Relaxed surfaces of AlV2O4 (R3m)

Miller indices refer to the conventional cell with roughly a = 5.8 Å, c = 14.3 Å. A slab's termination, or an adsorbate's site, needn't be the most stable one. Unless it was free, the lattice is the bulk crystal's, which may come from another functional.

A (01-12) slab (6 Al, 24 O and 12 V atoms, net moment 12.5 μB), relaxed in r2SCAN with the first 14 atoms held:
42
Lattice="5.7202 0 0 0 5.9403 0 0 0 26.1278" pbc="T T F"
V 2.86 2.07 11.422
Al 0 0.755 12.54
O 1.322 2.117 12.547
O 4.398 2.117 12.547
V 0 3.723 12.461
O 1.368 5.322 12.564
O 4.353 5.322 12.564
Al 2.86 5.284 13.554
O 2.86 0.804 14.541
O 0 0.921 14.451
O 0 3.694 14.536
V 1.494 2.317 14.602
V 4.226 2.317 14.602
O 2.86 3.88 14.706
V 0 3.878 7.677
V 2.86 0.534 8.307
O 1.601 4.831 8.255
O 4.119 4.831 8.255
O 1.456 2.232 8.353
O 4.265 2.232 8.353
Al 2.86 3.47 8.554
Al 0 2.018 9.433
O 2.86 0.54 10.325
O 0 3.531 10.382
O 2.86 3.663 10.355
V 1.393 5.067 10.431
V 4.327 5.067 10.431
O 0 0.658 10.564
V 0 5.284 15.561
V 2.86 0.972 16.633
O 1.561 5.313 16.632
O 4.159 5.313 16.632
O 1.491 2.56 16.683
O 4.23 2.56 16.683
Al 2.86 3.881 16.732
Al 0 2.541 17.769
O 2.86 4.17 18.539
O 0 0.954 18.563
O 0 4.105 18.632
V 1.444 5.5 18.592
V 4.276 5.5 18.592
O 2.86 0.808 18.709

A (11-26) slab (12 Al, 48 O and 24 V atoms, net moment 27.4 μB), relaxed in r2SCAN with the first 30 atoms held:
84
Lattice="8.2467 0 0 -3.9917 9.069 0 0 0 26.7897" pbc="T T F"
V -0.517 3.344 11.406
O 0.584 1.874 11.916
V 2.658 2.057 11.914
O -1.452 6.542 11.899
O 2.613 6.495 11.868
V 0.585 6.572 11.983
O 4.758 2.12 12.061
Al 5.766 0.688 12.439
O -3.352 8.488 12.796
O -1.55 3.844 12.928
Al 4.799 3.855 12.925
V -1.31 8.323 12.881
O 2.861 3.873 12.961
O 0.763 8.365 13.02
V 3.762 7.01 13.288
O 2.637 1.092 13.75
O 6.818 1.138 13.78
O 4.862 5.539 13.798
V -1.31 5.723 13.796
V 0.609 1.169 13.864
O 0.791 5.786 13.943
Al 1.799 4.354 14.321
O 4.918 3.084 14.678
V 6.96 2.92 14.763
O -1.107 7.539 14.843
Al 0.831 7.52 14.807
O 2.729 7.51 14.81
O 0.787 2.962 14.901
V 3.786 1.606 15.169
O -1.331 4.757 15.632
O 6.125 1.935 7.225
O 2.651 2.407 7.35
Al 4.414 2.166 7.606
V 2.752 4.43 7.653
V -1.604 3.757 8.208
O 4.61 3.866 8.181
O 0.531 3.935 8.274
Al 1.418 2.399 8.691
V 6.642 1.081 9.001
O 4.537 1.193 9.099
O 2.33 5.625 9.094
O 0.454 1.072 9.245
O -1.376 5.547 9.24
Al 0.443 5.472 9.337
V -0.495 8.719 9.599
O 6.576 2.827 10.007
O 2.518 2.893 10.039
O 0.604 7.21 9.969
V 4.569 2.958 10.15
V 2.689 7.39 10.055
O 4.717 7.486 10.212
Al -2.498 6.099 10.513
Al 0.514 0.17 10.922
O 6.812 0.195 11.034
V 2.695 4.675 11.003
O 0.666 4.79 11.014
O 2.398 0.193 11.065
O 4.748 4.709 11.169
O 4.89 0.14 15.653
V 6.956 0.284 15.706
O 2.865 4.822 15.72
V 4.943 4.88 15.74
O 0.803 0.396 15.791
Al -2.172 8.052 16.233
O 4.969 6.682 16.473
O 0.938 6.763 16.541
O 2.716 2.156 16.641
V 2.99 6.702 16.637
Al 0.795 2.082 16.65
O 7.142 2.112 16.655
V -0.234 5.307 17.151
O 4.907 3.845 17.393
O 0.959 3.816 17.474
O 2.811 8.252 17.541
V 2.985 3.894 17.611
O -1.097 8.505 17.567
V 0.887 8.607 17.551
Al 6.051 2.612 18.035
V 2.954 1.275 18.425
O 0.925 1.382 18.374
O 4.973 1.261 18.453
V 0.704 2.971 19.236
O -1.103 3.325 19.19
O 2.696 3.206 19.299

A (11-23) slab (10 Al, 40 O and 20 V atoms, net moment 20.4 μB), relaxed in r2SCAN with the first 24 atoms held:
70
Lattice="5.9403 0 0 2.721 9.5276 0 0 0 26.4795" pbc="T T F"
O 2.103 0.191 11.148
O 4.838 0.157 11.113
O 6.246 5.052 11.091
O 3.382 4.98 11.239
V 1.819 6.255 11.74
O 3.196 7.63 12.329
O 6.363 7.666 12.253
O 2.103 2.879 12.445
O 4.838 2.927 12.45
Al 2.065 1.105 12.688
V 6.444 4.155 12.948
Al 3.476 4.121 13.019
V 7.759 8.946 13.039
V 4.79 7.183 13.255
O 3.525 0.675 13.578
O 2.103 5.343 13.634
O 4.838 5.309 13.6
O 0.661 0.604 13.726
V 5.038 1.879 14.226
O 3.642 3.29 14.74
O 6.415 3.254 14.816
O 8.043 8.031 14.932
O 4.838 8.078 14.937
Al 2.065 6.256 15.175
O 6.196 7.016 7.256
O 3.165 6.812 7.359
O 4.826 2.115 7.622
O 1.605 2.239 7.622
V 4.634 7.796 7.962
Al 4.85 0.467 8.097
V 3.207 3.36 8.111
V 7.586 6.454 8.137
Al 6.159 3.273 8.26
O 3.179 9.338 8.543
O 1.59 4.572 8.606
O 4.84 4.47 8.715
O 6.092 9.334 8.767
V 1.841 1.153 9.201
O 3.177 2.448 9.901
O 6.382 2.463 9.911
O 4.824 7.235 9.936
O 7.56 7.277 9.925
Al 4.793 5.449 10.17
V 3.216 8.485 10.481
Al 6.192 8.467 10.523
V 1.824 3.822 10.569
V 4.769 2.028 10.831
V 5.019 4.546 15.507
Al 3.451 9.266 15.514
V 6.438 9.298 15.472
V 2.066 2.815 15.744
O 2.106 0.928 16.084
O 5.339 0.973 16.116
O 3.493 5.781 16.119
O 6.561 5.794 16.118
V 5.013 7.085 16.727
O 3.6 8.455 17.246
O 5.318 3.663 17.437
O 6.424 8.37 17.373
O 2.011 3.757 17.452
Al 5.372 1.884 17.693
Al 6.627 5.041 17.82
V 2.341 0.185 17.93
V 3.677 4.939 17.998
V 8.01 7.802 18.277
O 5.225 5.994 18.448
O 3.873 1.424 18.546
O 0.911 1.507 18.593
O 2.021 5.986 18.621
V 2.483 2.62 18.968

A (11-23) slab (10 Al, 40 O and 20 V atoms, net moment 21.3 μB), relaxed in r2SCAN with the first 24 atoms held:
70
Lattice="5.9403 0 0 2.721 9.5276 0 0 0 26.4795" pbc="T T F"
O 2.103 0.191 11.148
O 4.838 0.157 11.113
O 6.246 5.052 11.091
O 3.382 4.98 11.239
V 1.819 6.255 11.74
O 3.196 7.63 12.329
O 6.363 7.666 12.253
O 2.103 2.879 12.445
O 4.838 2.927 12.45
Al 2.065 1.105 12.688
V 6.444 4.155 12.948
Al 3.476 4.121 13.019
V 7.759 8.946 13.039
V 4.79 7.183 13.255
O 3.525 0.675 13.578
O 2.103 5.343 13.634
O 4.838 5.309 13.6
O 0.661 0.604 13.726
V 5.038 1.879 14.226
O 3.642 3.29 14.74
O 6.415 3.254 14.816
O 8.043 8.031 14.932
O 4.838 8.078 14.937
Al 2.065 6.256 15.175
O 6.188 7.029 7.308
O 3.17 6.821 7.373
O 1.592 2.334 7.537
O 4.78 2.145 7.582
V 4.614 7.874 7.992
Al 4.823 0.5 8.074
V 3.164 3.345 8.076
Al 6.146 3.294 8.226
V 7.596 6.484 8.15
O 3.125 9.341 8.504
O 1.609 4.603 8.622
O 4.811 4.472 8.7
O 6.092 9.347 8.771
V 1.831 1.142 9.222
O 3.206 2.478 9.867
O 6.365 2.467 9.872
O 4.825 7.241 9.936
O 7.559 7.277 9.929
Al 4.791 5.45 10.164
V 3.218 8.504 10.462
Al 6.189 8.477 10.529
V 1.825 3.806 10.558
V 4.77 2.034 10.824
V 5.019 4.547 15.506
Al 3.451 9.266 15.512
V 6.438 9.299 15.47
V 2.066 2.815 15.743
O 2.106 0.928 16.084
O 5.339 0.971 16.117
O 3.492 5.779 16.12
O 6.561 5.793 16.118
V 5.013 7.083 16.725
O 3.6 8.453 17.246
O 5.317 3.662 17.436
O 6.42 8.368 17.373
O 2.011 3.756 17.452
Al 5.372 1.883 17.693
Al 6.627 5.04 17.819
V 2.34 0.187 17.93
V 3.677 4.938 17.999
V 8.007 7.802 18.271
O 5.225 5.993 18.447
O 3.873 1.424 18.548
O 0.911 1.508 18.594
O 2.021 5.987 18.62
V 2.486 2.621 18.969
